Relaxed structures: LaNi2Ge

Biaxial strain was applied to LaNi2Ge in the (001) plane. Positive strain is tensile. Indices refer to the conventional cell of the ordered crystal (Cmcm). The atoms and the rest of the lattice relaxed, so that the only stress is the imposed one.

LaNi2Ge (Cmcm), relaxed in r2SCAN:
{"group": "Cmcm", "cell": {"a": 4.082, "b": 17.347, "c": 4.042}, "sites": [["Ge", "4c", 0, 0.3202, 0.25], ["La", "4c", 0, 0.1015, 0.25], ["Ni", "4c", 0, 0.2484, 0.75], ["Ni", "4c", 0, 0.4621, 0.25]]}

LaNi2Ge (Cmcm), relaxed in PBEsol:
{"group": "Cmcm", "cell": {"a": 4.031, "b": 17.291, "c": 3.991}, "sites": [["Ge", "4c", 0, 0.3212, 0.25], ["La", "4c", 0, 0.1008, 0.25], ["Ni", "4c", 0, 0.2486, 0.75], ["Ni", "4c", 0, 0.4617, 0.25]]}

LaNi2Ge (Cmcm), -1.6% biaxial strain in the (001) plane, relaxed in r2SCAN:
{"group": "Cmcm", "cell": {"a": 4.016, "b": 17.073, "c": 4.114}, "sites": [["Ge", "4c", 0, 0.3206, 0.75], ["La", "4c", 0, 0.101, 0.75], ["Ni", "4c", 0, 0.2498, 0.25], ["Ni", "4c", 0, 0.463, 0.75]]}

LaNi2Ge (Cmcm), -1.6% biaxial strain in the (001) plane, relaxed in PBEsol:
{"group": "Cmcm", "cell": {"a": 3.966, "b": 17.014, "c": 4.067}, "sites": [["Ge", "4c", 0, 0.3215, 0.75], ["La", "4c", 0, 0.1005, 0.75], ["Ni", "4c", 0, 0.2502, 0.25], ["Ni", "4c", 0, 0.4628, 0.75]]}

LaNi2Ge (Cmcm), -0.8% biaxial strain in the (001) plane, relaxed in r2SCAN:
{"group": "Cmcm", "cell": {"a": 4.049, "b": 17.212, "c": 4.078}, "sites": [["Ge", "4c", 0, 0.3203, 0.75], ["La", "4c", 0, 0.1013, 0.75], ["Ni", "4c", 0, 0.2491, 0.25], ["Ni", "4c", 0, 0.4625, 0.75]]}

LaNi2Ge (Cmcm), -0.8% biaxial strain in the (001) plane, relaxed in PBEsol:
{"group": "Cmcm", "cell": {"a": 3.998, "b": 17.153, "c": 4.029}, "sites": [["Ge", "4c", 0, 0.3213, 0.75], ["La", "4c", 0, 0.1007, 0.75], ["Ni", "4c", 0, 0.2494, 0.25], ["Ni", "4c", 0, 0.4622, 0.75]]}

LaNi2Ge (Cmcm), +0.8% biaxial strain in the (001) plane, relaxed in r2SCAN:
{"group": "Cmcm", "cell": {"a": 4.114, "b": 17.489, "c": 4.007}, "sites": [["Ge", "4c", 0, 0.3201, 0.25], ["La", "4c", 0, 0.1016, 0.25], ["Ni", "4c", 0, 0.2478, 0.75], ["Ni", "4c", 0, 0.4618, 0.25]]}

LaNi2Ge (Cmcm), +0.8% biaxial strain in the (001) plane, relaxed in PBEsol:
{"group": "Cmcm", "cell": {"a": 4.063, "b": 17.429, "c": 3.953}, "sites": [["Ge", "4c", 0, 0.3211, 0.25], ["La", "4c", 0, 0.1009, 0.25], ["Ni", "4c", 0, 0.2479, 0.75], ["Ni", "4c", 0, 0.4612, 0.25]]}

LaNi2Ge (Cmcm), +1.6% biaxial strain in the (001) plane, relaxed in r2SCAN:
{"group": "Cmcm", "cell": {"a": 4.147, "b": 17.628, "c": 3.974}, "sites": [["Ge", "4c", 0, 0.32, 0.25], ["La", "4c", 0, 0.1017, 0.25], ["Ni", "4c", 0, 0.2472, 0.75], ["Ni", "4c", 0, 0.4614, 0.25]]}

LaNi2Ge (Cmcm), +1.6% biaxial strain in the (001) plane, relaxed in PBEsol:
{"group": "Cmcm", "cell": {"a": 4.095, "b": 17.568, "c": 3.918}, "sites": [["Ge", "4c", 0, 0.3211, 0.25], ["La", "4c", 0, 0.1009, 0.25], ["Ni", "4c", 0, 0.2472, 0.75], ["Ni", "4c", 0, 0.4608, 0.25]]}

LaNi2Ge (Cmcm), +1.6% biaxial strain in the (001) plane, other dimensions held, relaxed in r2SCAN:
{"group": "Cmcm", "cell": {"a": 4.147, "b": 17.628, "c": 4.042}, "sites": [["Ge", "4c", 0, 0.3196, 0.25], ["La", "4c", 0, 0.102, 0.25], ["Ni", "4c", 0, 0.2478, 0.75], ["Ni", "4c", 0, 0.4618, 0.25]]}

LaNi2Ge (Cmcm), +1.6% biaxial strain in the (001) plane, other dimensions held, relaxed in PBEsol:
{"group": "Cmcm", "cell": {"a": 4.095, "b": 17.568, "c": 3.991}, "sites": [["Ge", "4c", 0, 0.3206, 0.25], ["La", "4c", 0, 0.1013, 0.25], ["Ni", "4c", 0, 0.2479, 0.75], ["Ni", "4c", 0, 0.4612, 0.25]]}
